Relaxed crystal structures

Zr3NbAs4 (Pm-3m), relaxed in r2SCAN:
{"group": "Pm-3m", "cell": {"a": 5.428}, "sites": [["Nb", "1a", 0, 0, 0], ["Zr", "3c", 0, 0.5, 0.5], ["As", "1b", 0.5, 0.5, 0.5], ["As", "3d", 0.5, 0, 0]]}

ZrPtAu (I4mm), relaxed in r2SCAN:
{"group": "I4mm", "cell": {"a": 3.526, "c": 8.709}, "sites": [["Zr", "2a", 0, 0, 0], ["Au", "2a", 0, 0, 0.3273], ["Pt", "2a", 0, 0, 0.6532]]}

ZrIrAu (Cmcm), relaxed in r2SCAN:
{"group": "Cmcm", "cell": {"a": 4.893, "b": 8.937, "c": 4.897}, "sites": [["Zr", "4c", 0, 0.2397, 0.25], ["Ir", "4c", 0, 0.8942, 0.25], ["Au", "4c", 0, 0.5721, 0.25]]}

Zr2IrAu3 (Amm2), relaxed in r2SCAN:
{"group": "Amm2", "cell": {"a": 4.984, "b": 4.979, "c": 8.825}, "sites": [["Zr", "2a", 0, 0, 0.24], ["Ir", "2a", 0, 0, 0.8852], ["Au", "2a", 0, 0, 0.5666], ["Zr", "2b", 0.5, 0, 0.7489], ["Au", "2b", 0.5, 0, 0.0777], ["Au", "2b", 0.5, 0, 0.4118]]}

ZrIrZn (Cmcm), relaxed in LDA:
{"group": "Cmcm", "cell": {"a": 4.686, "b": 8.445, "c": 4.865}, "sites": [["Zr", "4c", 0, 0.2402, 0.25], ["Ir", "4c", 0, 0.9018, 0.25], ["Zn", "4c", 0, 0.5684, 0.25]]}

Zr4IrPt3Au4 (Amm2), relaxed in LDA:
{"group": "Amm2", "cell": {"a": 9.81, "b": 4.9, "c": 8.589}, "sites": [["Zr", "2a", 0, 0, 0.24], ["Ir", "2a", 0, 0, 0.8949], ["Au", "2a", 0, 0, 0.57], ["Zr", "4c", 0.2449, 0, 0.7567], ["Pt", "4c", 0.2518, 0, 0.0941], ["Au", "4c", 0.2512, 0, 0.422], ["Zr", "2b", 0.5, 0, 0.2425], ["Pt", "2b", 0.5, 0, 0.903], ["Au", "2b", 0.5, 0, 0.5773]]}

ZrIrHg (Cmcm), relaxed in LDA:
{"group": "Cmcm", "cell": {"a": 4.905, "b": 8.752, "c": 4.954}, "sites": [["Zr", "4c", 0, 0.2375, 0.25], ["Ir", "4c", 0, 0.897, 0.25], ["Hg", "4c", 0, 0.5723, 0.25]]}

Zr2IrPtAuHg (Amm2), relaxed in r2SCAN:
{"group": "Amm2", "cell": {"a": 4.989, "b": 4.974, "c": 8.866}, "sites": [["Zr", "2a", 0, 0, 0.24], ["Ir", "2a", 0, 0, 0.8939], ["Au", "2a", 0, 0, 0.5747], ["Zr", "2b", 0.5, 0, 0.7617], ["Pt", "2b", 0.5, 0, 0.1002], ["Hg", "2b", 0.5, 0, 0.4312]]}

Zr2IrAu2In (Amm2), relaxed in LDA:
{"group": "Amm2", "cell": {"a": 5.006, "b": 4.952, "c": 8.755}, "sites": [["Zr", "2a", 0, 0, 0.24], ["Ir", "2a", 0, 0, 0.8922], ["In", "2a", 0, 0, 0.566], ["Zr", "2b", 0.5, 0, 0.7667], ["Au", "2b", 0.5, 0, 0.0914], ["Au", "2b", 0.5, 0, 0.4282]]}

Zr2IrAu2Zn (Amm2), relaxed in LDA:
{"group": "Amm2", "cell": {"a": 4.894, "b": 4.886, "c": 8.558}, "sites": [["Zr", "2a", 0, 0, 0.24], ["Ir", "2a", 0, 0, 0.8874], ["Zn", "2a", 0, 0, 0.5657], ["Zr", "2b", 0.5, 0, 0.7536], ["Au", "2b", 0.5, 0, 0.0831], ["Au", "2b", 0.5, 0, 0.4254]]}

Zr3Ir2Au4 (C2/m), relaxed in r2SCAN:
{"group": "C2/m", "cell": {"a": 8.831, "b": 4.957, "c": 8.642, "beta": 120.24}, "sites": [["Zr", "2a", 0, 0, 0], ["Au", "4i", 0.3403, 0, 0.0085], ["Zr", "4i", 0.6659, 0, 0.348], ["Ir", "4i", 0.3062, 0, 0.33], ["Au", "4i", 0.9824, 0, 0.327]]}

Zr3Ir2Au3Cd (Cm), relaxed in r2SCAN:
{"group": "Cm", "cell": {"a": 8.936, "b": 4.967, "c": 8.617, "beta": 119.95}, "sites": [["Zr", "2a", 0, 0, 0], ["Cd", "2a", 0.3305, 0, 0.0076], ["Au", "2a", 0.659, 0, 0.999], ["Zr", "2a", 0.6802, 0, 0.3564], ["Zr", "2a", 0.3427, 0, 0.6525], ["Ir", "2a", 0.3175, 0, 0.3332], ["Ir", "2a", 0.706, 0, 0.6817], ["Au", "2a", 0.9912, 0, 0.3245], ["Au", "2a", 0.0251, 0, 0.6714]]}

Zr5Ir3Au7 (Cm), relaxed in r2SCAN:
{"group": "Cm", "cell": {"a": 8.823, "b": 4.966, "c": 13.188, "beta": 109.16}, "sites": [["Zr", "2a", 0, 0, 0], ["Au", "2a", 0.3318, 0, -0.0004], ["Au", "2a", 0.6631, 0, -0.0002], ["Zr", "2a", 0.5938, 0, 0.2078], ["Ir", "2a", 0.237, 0, 0.1935], ["Au", "2a", 0.917, 0, 0.1978], ["Zr", "2a", 0.2044, 0, 0.3897], ["Ir", "2a", 0.5607, 0, 0.4023], ["Au", "2a", 0.8831, 0, 0.403], ["Zr", "2a", 0.8005, 0, 0.5984], ["Au", "2a", 0.4629, 0, 0.5942], ["Au", "2a", 0.137, 0, 0.6033], ["Zr", "2a", 0.3952, 0, 0.7998], ["Ir", "2a", 0.0405, 0, 0.8019], ["Au", "2a", 0.7191, 0, 0.7973]]}

Zr5Ir3Au7 (I4mm), relaxed in r2SCAN:
{"group": "I4mm", "cell": {"a": 3.533, "c": 43.63}, "sites": [["Zr", "2a", 0, 0, 0], ["Ir", "2a", 0, 0, 0.5306], ["Au", "2a", 0, 0, 0.0649], ["Zr", "2a", 0, 0, 0.5964], ["Au", "2a", 0, 0, 0.1309], ["Au", "2a", 0, 0, 0.6644], ["Zr", "2a", 0, 0, 0.2005], ["Ir", "2a", 0, 0, 0.7301], ["Au", "2a", 0, 0, 0.265], ["Zr", "2a", 0, 0, 0.7966], ["Au", "2a", 0, 0, 0.331], ["Au", "2a", 0, 0, 0.8644], ["Zr", "2a", 0, 0, 0.4013], ["Ir", "2a", 0, 0, 0.9295], ["Au", "2a", 0, 0, 0.4656]]}

Zr5Ir3Au7 (Imm2), relaxed in r2SCAN:
{"group": "Imm2", "cell": {"a": 3.362, "b": 3.683, "c": 43.828}, "sites": [["Zr", "2a", 0, 0, 0], ["Ir", "2a", 0, 0, 0.5305], ["Au", "2a", 0, 0, 0.065], ["Zr", "2a", 0, 0, 0.5967], ["Au", "2a", 0, 0, 0.131], ["Au", "2a", 0, 0, 0.6645], ["Zr", "2a", 0, 0, 0.2006], ["Ir", "2a", 0, 0, 0.7303], ["Au", "2a", 0, 0, 0.2651], ["Zr", "2a", 0, 0, 0.797], ["Au", "2a", 0, 0, 0.3312], ["Au", "2a", 0, 0, 0.8647], ["Zr", "2a", 0, 0, 0.4013], ["Ir", "2a", 0, 0, 0.9299], ["Au", "2a", 0, 0, 0.4656]]}

Zr5Ir3Au7 (Cmcm), relaxed in r2SCAN:
{"group": "Cmcm", "cell": {"a": 4.97, "b": 8.821, "c": 24.898}, "sites": [["Zr", "4c", 0, 0.2392, 0.25], ["Ir", "4c", 0, 0.8843, 0.25], ["Au", "4c", 0, 0.5652, 0.25], ["Zr", "8f", 0, 0.7473, 0.1498], ["Au", "8f", 0, 0.0785, 0.1498], ["Au", "8f", 0, 0.409, 0.1495], ["Zr", "8f", 0, 0.2385, 0.0455], ["Ir", "8f", 0, 0.8892, 0.0529], ["Au", "8f", 0, 0.5674, 0.051]]}
